Relaxed surfaces of LaBaNi4In4 (P2/m)

Miller indices refer to the conventional cell with roughly a = 10.4 Å, b = 4.2 Å, c = 5.0 Å, beta = 104.0°. A slab's termination, or an adsorbate's site, needn't be the most stable one. Unless it was free, the lattice is the bulk crystal's, which may come from another functional.

A (100) slab with C added as an adsorbate (2 Ba, 1 C, 8 In, 2 La and 8 Ni atoms), relaxed in RPBE with the first 13 atoms held:
21
Lattice="6.7328 0 0 1.1142 6.64 0 0 0 26.121" pbc="T T F"
Ba 1.607 4.208 6.864
In 0.975 0.847 8.352
In 4.92 4.142 8.352
Ni 2.918 2.485 9.255
Ni 6.857 5.786 9.255
Ni 7.261 3.296 9.514
Ni 4.453 6.616 9.492
In 5.288 1.626 10.228
In 2.486 4.952 10.329
La 1.977 1.603 11.81
La 5.832 5.004 11.81
In 5.322 1.655 13.292
In 2.521 4.982 13.393
Ni 4.964 4.136 14.185
Ni 3.148 0.289 14.35
Ni 0.767 3.077 14.269
Ni 0.587 0.535 14.401
C 1.957 1.67 14.612
In 6.648 5.578 15.398
In 3.159 3.233 15.912
Ba 6.403 2.172 16.869

A (100) slab with C added as an adsorbate (2 Ba, 1 C, 8 In, 2 La and 8 Ni atoms), relaxed in RPBE with the first 13 atoms held:
21
Lattice="6.7328 0 0 1.1142 6.64 0 0 0 26.121" pbc="T T F"
Ba 1.607 4.208 6.864
In 0.975 0.847 8.352
In 4.92 4.142 8.352
Ni 2.918 2.485 9.255
Ni 6.857 5.786 9.255
Ni 7.261 3.296 9.514
Ni 4.453 6.616 9.492
In 5.288 1.626 10.228
In 2.486 4.952 10.329
La 1.977 1.603 11.81
La 5.832 5.004 11.81
In 5.322 1.655 13.292
In 2.521 4.982 13.393
Ni 7.173 3.543 14.068
Ni 4.626 6.581 14.122
C 0.839 1.832 14.277
Ni 4.827 4.155 14.473
Ni 1.306 0.344 15.066
In 6.787 5.809 15.441
In 3.046 2.417 15.493
Ba 6.316 2.455 16.888

A (100) slab with O added as an adsorbate (2 Ba, 8 In, 2 La, 8 Ni and 1 O atoms), relaxed in RPBE with the first 13 atoms held:
21
Lattice="6.7328 0 0 1.1142 6.64 0 0 0 26.121" pbc="T T F"
Ba 1.607 4.208 6.864
In 0.975 0.847 8.352
In 4.92 4.142 8.352
Ni 2.918 2.485 9.255
Ni 6.857 5.786 9.255
Ni 7.261 3.296 9.514
Ni 4.453 6.616 9.492
In 5.288 1.626 10.228
In 2.486 4.952 10.329
La 1.977 1.603 11.81
La 5.832 5.004 11.81
In 5.322 1.655 13.292
In 2.521 4.982 13.393
Ni 4.488 6.617 14.062
Ni 0.994 0.857 14.179
Ni 7.258 3.313 14.173
Ni 4.88 4.104 14.33
In 2.896 2.452 15.206
In 6.789 5.73 15.246
Ba 6.229 2.166 17.107
O 7.084 6.565 17.1

A (100) slab with O added as an adsorbate (2 Ba, 8 In, 2 La, 8 Ni and 1 O atoms), relaxed in RPBE with the first 13 atoms held:
21
Lattice="6.7328 0 0 1.1142 6.64 0 0 0 26.121" pbc="T T F"
Ba 1.607 4.208 6.864
In 0.975 0.847 8.352
In 4.92 4.142 8.352
Ni 2.918 2.485 9.255
Ni 6.857 5.786 9.255
Ni 7.261 3.296 9.514
Ni 4.453 6.616 9.492
In 5.288 1.626 10.228
In 2.486 4.952 10.329
La 1.977 1.603 11.81
La 5.832 5.004 11.81
In 5.322 1.655 13.292
In 2.521 4.982 13.393
Ni 3.314 0.04 14.02
Ni 0.558 3.272 14.094
Ni 4.856 4.052 14.356
Ni 0.994 0.727 14.711
In 6.666 5.689 15.121
In 2.896 2.487 15.238
O 6.708 0.314 16.371
Ba 6.201 2.47 17.006

A (100) slab (2 Ba, 8 In, 2 La and 8 Ni atoms), relaxed in RPBE with the first 13 atoms held:
20
Lattice="6.7328 0 0 1.1142 6.64 0 0 0 26.121" pbc="T T F"
Ba 1.607 4.208 6.864
In 0.975 0.847 8.352
In 4.92 4.142 8.352
Ni 2.918 2.485 9.255
Ni 6.857 5.786 9.255
Ni 7.261 3.296 9.514
Ni 4.453 6.616 9.492
In 5.288 1.626 10.228
In 2.486 4.952 10.329
La 1.977 1.603 11.81
La 5.832 5.004 11.81
In 5.322 1.655 13.292
In 2.521 4.982 13.393
Ni 7.28 3.311 14.111
Ni 4.473 6.632 14.125
Ni 0.955 0.823 14.362
Ni 4.892 4.126 14.364
In 2.893 2.464 15.256
In 6.834 5.764 15.255
Ba 6.209 2.398 16.754
